Relaxed structures: ZnGa4As4S

Films of ZnGa4As4S with (11-20) faces were cut to different thicknesses. Each has the bulk's composition, and bare surfaces. Indices refer to the conventional cell of the ordered crystal (R3m). The in-plane lattice was held at the bulk's, and all atoms relaxed.

ZnGa4As4S (R3m), relaxed in HSE06:
{"group": "R3m", "cell": {"a": 3.992, "c": 48.781}, "sites": [["As", "3a", 0, 0, 0.1486], ["As", "3a", 0, 0, 0.5494], ["As", "3a", 0, 0, 0.7478], ["As", "3a", 0, 0, 0.9503], ["Ga", "3a", 0, 0, 0.1994], ["Ga", "3a", 0, 0, 0.3979], ["Ga", "3a", 0, 0, 0.6001], ["Ga", "3a", 0, 0, 0.7985], ["S", "3a", 0, 0, 0.3503], ["Zn", "3a", 0, 0, 0]]}

ZnGa4As4S (R3m), relaxed in r2SCAN+D3(BJ)-ATM:
{"group": "R3m", "cell": {"a": 3.962, "c": 48.421}, "sites": [["As", "3a", 0, 0, 0.0496], ["As", "3a", 0, 0, 0.2523], ["As", "3a", 0, 0, 0.4505], ["As", "3a", 0, 0, 0.8514], ["Ga", "3a", 0, 0, 0.2015], ["Ga", "3a", 0, 0, 0.3997], ["Ga", "3a", 0, 0, 0.6022], ["Ga", "3a", 0, 0, 0.8006], ["S", "3a", 0, 0, 0.65], ["Zn", "3a", 0, 0, 0]]}

The (11-20) surface of ZnGa4As4S (R3m), 4.0 Å film, relaxed in HSE06:
20
Lattice="16.4232 0.0018 0 -0.9709 6.8452 0 0 0 14.9847" pbc="T T F"
As 8.603 2.579 6.228
As 1.856 3.884 6.224
As 11.503 5.321 6.208
As 4.743 6.652 6.22
S 15.253 1.186 6.556
Ga 6.452 1.905 7.2
Zn -0.258 3.27 7.17
Ga 9.347 4.68 7.196
Ga 2.585 5.992 7.188
Ga 13.206 0.53 7.252
Ga 12.721 3.953 7.733
Ga 9.833 1.257 7.788
Ga 3.07 2.57 7.797
Ga 5.966 5.327 7.785
Zn -0.744 6.692 7.815
S 14.768 4.608 8.429
As 2.342 0.462 8.76
As 11.988 1.899 8.777
As 5.228 3.229 8.765
As 8.117 6.002 8.757

The (11-20) surface of ZnGa4As4S (R3m), 4.0 Å film, relaxed in PBEsol:
20
Lattice="16.3181 0.0001 0 -0.9654 6.8064 0 0 0 14.9847" pbc="T T F"
As 8.54 2.572 6.218
As 1.831 3.853 6.214
As 11.428 5.301 6.197
As 4.702 6.61 6.209
S 15.177 1.187 6.563
Ga 6.41 1.885 7.213
Zn -0.253 3.248 7.183
Ga 9.29 4.656 7.21
Ga 2.563 5.945 7.2
Ga 13.13 0.531 7.266
Ga 12.647 3.934 7.719
Ga 9.773 1.253 7.774
Ga 3.045 2.542 7.785
Ga 5.927 5.288 7.771
Zn -0.736 6.651 7.802
S 14.694 4.59 8.421
As 2.314 0.449 8.771
As 11.911 1.898 8.788
As 5.184 3.207 8.776
As 8.058 5.975 8.767

The (11-20) surface of ZnGa4As4S (R3m), 4.0 Å film, relaxed in r2SCAN:
20
Lattice="16.3634 0.0016 0 -0.9674 6.8207 0 0 0 14.9847" pbc="T T F"
As 8.571 2.57 6.235
As 1.84 3.866 6.232
As 11.463 5.307 6.213
As 4.72 6.626 6.227
S 15.209 1.186 6.564
Ga 6.426 1.896 7.2
Zn -0.255 3.257 7.176
Ga 9.315 4.663 7.197
Ga 2.569 5.967 7.188
Ga 13.164 0.531 7.256
Ga 12.68 3.942 7.729
Ga 9.799 1.253 7.788
Ga 3.053 2.557 7.797
Ga 5.943 5.306 7.784
Zn -0.739 6.667 7.809
S 14.725 4.597 8.421
As 8.087 5.98 8.75
As 2.324 0.455 8.753
As 11.947 1.897 8.771
As 5.204 3.215 8.758

The (11-20) surface of ZnGa4As4S (R3m), 4.0 Å film, relaxed in r2SCAN+D3(BJ)-ATM:
20
Lattice="16.3016 0.0014 0 -0.9638 6.7954 0 0 0 14.9847" pbc="T T F"
As 8.539 2.56 6.227
As 1.835 3.848 6.224
As 11.421 5.287 6.205
As 4.704 6.599 6.219
S 15.152 1.183 6.553
Ga 6.401 1.889 7.199
Zn -0.255 3.247 7.176
Ga 9.279 4.648 7.195
Ga 2.559 5.944 7.186
Ga 13.112 0.531 7.255
Ga 12.63 3.929 7.73
Ga 9.761 1.25 7.79
Ga 3.041 2.546 7.799
Ga 5.919 5.287 7.785
Zn -0.737 6.644 7.808
S 14.67 4.581 8.432
As 2.316 0.45 8.761
As 11.903 1.89 8.779
As 5.185 3.202 8.766
As 8.057 5.957 8.757

The (11-20) surface of ZnGa4As4S (R3m), 6.0 Å film, relaxed in HSE06:
30
Lattice="16.4232 0.0018 0 -0.9709 6.8452 0 0 0 16.9693" pbc="T T F"
As 8.775 2.381 6.229
As 1.976 3.724 6.241
As 11.716 5.111 6.235
As 4.891 6.474 6.241
S 15.336 1.125 6.521
Ga 6.456 1.898 6.841
Ga 9.382 4.645 6.841
Ga 2.569 5.983 6.848
Ga 13.203 0.527 6.874
Zn -0.294 3.324 6.907
Zn 16.31 0.094 8.485
As 2.298 0.482 8.485
Ga 9.523 1.584 8.485
As 11.995 1.9 8.485
Ga 2.741 2.933 8.485
As 5.226 3.222 8.485
Ga 12.503 4.332 8.485
S 14.84 4.579 8.485
Ga 5.659 5.666 8.485
As 8.143 5.979 8.485
Ga 13.203 0.527 10.095
Ga 6.456 1.898 10.128
Zn -0.294 3.324 10.062
Ga 9.382 4.645 10.128
Ga 2.569 5.983 10.121
S 15.336 1.125 10.448
As 8.775 2.381 10.74
As 1.976 3.724 10.728
As 11.716 5.111 10.734
As 4.891 6.474 10.729

The (11-20) surface of ZnGa4As4S (R3m), 6.0 Å film, relaxed in PBEsol:
30
Lattice="16.3181 0.0001 0 -0.9654 6.8064 0 0 0 16.9693" pbc="T T F"
As 8.726 2.358 6.224
As 1.953 3.69 6.241
As 11.657 5.073 6.232
As 4.856 6.424 6.238
S 15.264 1.122 6.537
Ga 13.126 0.521 6.894
Ga 6.417 1.88 6.854
Ga 9.33 4.615 6.856
Ga 2.541 5.943 6.866
Zn -0.28 3.293 6.964
Zn 16.184 0.105 8.485
As 2.26 0.485 8.485
Ga 9.444 1.593 8.485
As 11.911 1.902 8.485
Ga 2.707 2.931 8.485
As 5.183 3.205 8.485
Ga 12.423 4.326 8.485
S 14.761 4.57 8.485
Ga 5.603 5.647 8.485
As 8.08 5.951 8.485
Zn -0.28 3.293 10.005
Ga 13.126 0.521 10.075
Ga 6.417 1.88 10.115
Ga 9.33 4.615 10.113
Ga 2.541 5.943 10.104
S 15.264 1.122 10.432
As 8.726 2.358 10.745
As 1.953 3.69 10.728
As 11.657 5.073 10.737
As 4.856 6.424 10.731

The (11-20) surface of ZnGa4As4S (R3m), 6.0 Å film, relaxed in r2SCAN:
30
Lattice="16.3634 0.0016 0 -0.9674 6.8207 0 0 0 16.9693" pbc="T T F"
As 8.742 2.372 6.234
As 1.958 3.707 6.248
As 11.677 5.095 6.238
As 4.869 6.449 6.245
S 15.292 1.125 6.532
Ga 6.431 1.891 6.842
Ga 9.349 4.629 6.841
Ga 2.554 5.959 6.849
Ga 13.16 0.526 6.878
Zn -0.286 3.307 6.937
Zn 16.251 0.099 8.485
As 2.283 0.475 8.485
Ga 9.489 1.58 8.485
As 11.954 1.895 8.485
Ga 2.726 2.92 8.485
As 5.203 3.208 8.485
Ga 12.457 4.32 8.485
S 14.793 4.571 8.485
Ga 5.635 5.645 8.485
As 8.113 5.956 8.485
Zn -0.286 3.307 10.033
Ga 13.16 0.526 10.091
Ga 6.431 1.891 10.127
Ga 9.349 4.629 10.128
Ga 2.554 5.959 10.12
S 15.292 1.125 10.437
As 8.742 2.372 10.736
As 1.958 3.707 10.722
As 11.677 5.095 10.731
As 4.869 6.449 10.724

The (11-20) surface of ZnGa4As4S (R3m), 6.0 Å film, relaxed in r2SCAN+D3(BJ)-ATM:
30
Lattice="16.3016 0.0014 0 -0.9638 6.7954 0 0 0 16.9693" pbc="T T F"
As 8.711 2.361 6.232
As 1.953 3.688 6.247
As 11.636 5.073 6.237
As 4.854 6.421 6.244
S 15.238 1.12 6.531
Ga 6.405 1.884 6.841
Ga 9.312 4.614 6.841
Ga 2.543 5.936 6.849
Ga 13.108 0.526 6.878
Zn -0.286 3.298 6.938
Zn 16.188 0.101 8.485
As 2.275 0.472 8.485
Ga 9.449 1.578 8.485
As 11.907 1.889 8.485
Ga 2.714 2.91 8.485
As 5.184 3.195 8.485
Ga 12.407 4.307 8.485
S 14.737 4.556 8.485
Ga 5.613 5.626 8.485
As 8.082 5.935 8.485
Zn -0.286 3.298 10.031
Ga 13.108 0.526 10.091
Ga 6.405 1.884 10.128
Ga 9.312 4.614 10.129
Ga 2.543 5.936 10.121
S 15.238 1.12 10.438
As 8.711 2.361 10.737
As 1.953 3.688 10.723
As 11.636 5.073 10.732
As 4.854 6.421 10.725

The (11-20) surface of ZnGa4As4S (R3m), 7.9 Å film, relaxed in HSE06:
40
Lattice="16.4232 0.0018 0 -0.9709 6.8452 0 0 0 18.954" pbc="T T F"
As 8.785 2.376 6.207
As 1.964 3.729 6.204
As 11.714 5.12 6.181
As 4.879 6.48 6.195
S 15.352 1.117 6.549
Ga 6.498 1.853 6.932
Ga 9.426 4.602 6.921
Ga 2.601 5.943 6.933
Ga 13.244 0.476 6.986
Zn -0.253 3.302 7.02
Ga 2.81 2.843 8.338
Ga 12.558 4.243 8.326
Ga 5.723 5.589 8.334
Zn 16.362 0.057 8.399
Ga 9.607 1.501 8.363
As 2.339 0.427 8.534
As 5.266 3.176 8.535
S 14.863 4.547 8.535
As 8.178 5.931 8.512
As 12.058 1.843 8.565
S 15.349 1.125 10.418
As 8.663 2.508 10.442
As 1.853 3.85 10.42
As 11.573 5.266 10.389
As 4.781 6.599 10.419
Ga 13.043 0.821 10.628
Ga 6.208 2.166 10.62
Zn 15.876 3.48 10.555
Ga 9.122 4.924 10.591
Ga 2.324 6.266 10.616
Zn -0.738 6.724 11.934
Ga 9.911 1.179 12.033
Ga 3.087 2.52 12.021
Ga 12.758 3.898 11.968
Ga 6.013 5.275 12.022
S 14.867 4.539 12.405
As 2.45 0.306 12.75
As 8.299 5.799 12.747
As 12.199 1.697 12.773
As 5.364 3.058 12.759

The (11-20) surface of ZnGa4As4S (R3m), 7.9 Å film, relaxed in PBEsol:
40
Lattice="16.3181 0.0001 0 -0.9654 6.8064 0 0 0 18.954" pbc="T T F"
As 8.736 2.353 6.208
As 1.939 3.695 6.207
As 11.653 5.087 6.175
As 4.839 6.435 6.192
S 15.282 1.115 6.587
Ga 9.378 4.569 6.939
Ga 13.17 0.466 7.018
Ga 6.46 1.832 6.952
Ga 2.573 5.899 6.956
Zn -0.237 3.272 7.081
Ga 2.78 2.83 8.341
Ga 12.48 4.23 8.325
Ga 5.674 5.562 8.333
Zn 16.242 0.065 8.435
Ga 9.539 1.5 8.371
As 2.305 0.425 8.545
As 5.224 3.158 8.543
S 14.784 4.535 8.545
As 8.118 5.899 8.513
As 11.979 1.841 8.578
S 15.266 1.132 10.409
As 8.601 2.496 10.441
As 1.823 3.828 10.409
As 11.496 5.244 10.375
As 4.741 6.561 10.411
Zn 15.759 3.468 10.519
Ga 12.963 0.827 10.629
Ga 6.157 2.159 10.621
Ga 9.056 4.904 10.583
Ga 2.297 6.233 10.613
Ga 12.687 3.869 11.936
Zn -0.719 6.675 11.873
Ga 9.86 1.166 12.015
Ga 3.056 2.496 11.998
Ga 5.977 5.236 12.002
S 14.799 4.518 12.367
As 2.421 0.292 12.747
As 8.253 5.756 12.746
As 12.136 1.684 12.779
As 5.321 3.032 12.762

The (11-20) surface of ZnGa4As4S (R3m), 7.9 Å film, relaxed in r2SCAN:
40
Lattice="16.3634 0.0016 0 -0.9674 6.8207 0 0 0 18.954" pbc="T T F"
As 8.754 2.366 6.217
As 1.947 3.71 6.217
As 11.677 5.103 6.188
As 4.857 6.454 6.204
S 15.31 1.117 6.569
Ga 6.472 1.845 6.932
Ga 9.393 4.586 6.92
Ga 2.584 5.919 6.934
Ga 13.201 0.475 6.991
Zn -0.246 3.286 7.048
Ga 2.795 2.83 8.345
Ga 12.512 4.232 8.332
Ga 5.699 5.568 8.34
Zn 16.302 0.062 8.417
Ga 9.572 1.497 8.37
As 2.323 0.422 8.532
As 5.244 3.163 8.533
S 14.816 4.538 8.539
As 8.148 5.909 8.508
As 12.016 1.838 8.562
S 15.3 1.127 10.415
As 8.631 2.498 10.446
As 1.84 3.832 10.422
As 11.532 5.249 10.392
As 4.761 6.573 10.421
Zn 15.819 3.473 10.537
Ga 12.995 0.822 10.622
Ga 6.183 2.158 10.614
Ga 9.088 4.907 10.584
Ga 2.311 6.24 10.609
Zn -0.729 6.696 11.906
Ga 9.877 1.176 12.034
Ga 3.068 2.508 12.02
Ga 12.717 3.886 11.963
Ga 5.988 5.255 12.022
S 14.826 4.527 12.385
As 2.431 0.3 12.737
As 5.34 3.044 12.75
As 8.27 5.776 12.737
As 12.16 1.692 12.765

The (11-20) surface of ZnGa4As4S (R3m), 7.9 Å film, relaxed in r2SCAN+D3(BJ)-ATM:
40
Lattice="16.3016 0.0014 0 -0.9638 6.7954 0 0 0 18.954" pbc="T T F"
As 8.723 2.354 6.216
As 1.941 3.693 6.217
As 11.635 5.081 6.188
As 4.84 6.428 6.204
S 15.255 1.112 6.57
Ga 6.447 1.838 6.935
Ga 9.357 4.569 6.923
Ga 2.574 5.896 6.937
Ga 13.15 0.473 6.995
Zn -0.245 3.275 7.056
Ga 2.783 2.82 8.346
Ga 12.462 4.218 8.333
Ga 5.676 5.549 8.34
Zn 16.238 0.064 8.421
Ga 9.533 1.494 8.371
As 2.314 0.42 8.536
As 5.225 3.151 8.537
S 14.761 4.522 8.545
As 8.116 5.887 8.511
As 11.969 1.832 8.567
S 15.242 1.125 10.409
As 8.598 2.489 10.442
As 1.832 3.818 10.418
As 11.488 5.23 10.387
As 4.743 6.548 10.417
Zn 15.756 3.461 10.533
Ga 12.944 0.82 10.621
Ga 6.158 2.151 10.614
Ga 9.051 4.891 10.583
Ga 2.301 6.218 10.608
Zn -0.727 6.673 11.898
Ga 9.839 1.172 12.031
Ga 3.056 2.498 12.017
Ga 12.668 3.871 11.959
Ga 5.965 5.236 12.019
S 14.774 4.51 12.383
As 2.423 0.295 12.737
As 8.241 5.752 12.738
As 12.117 1.683 12.766
As 5.322 3.03 12.75
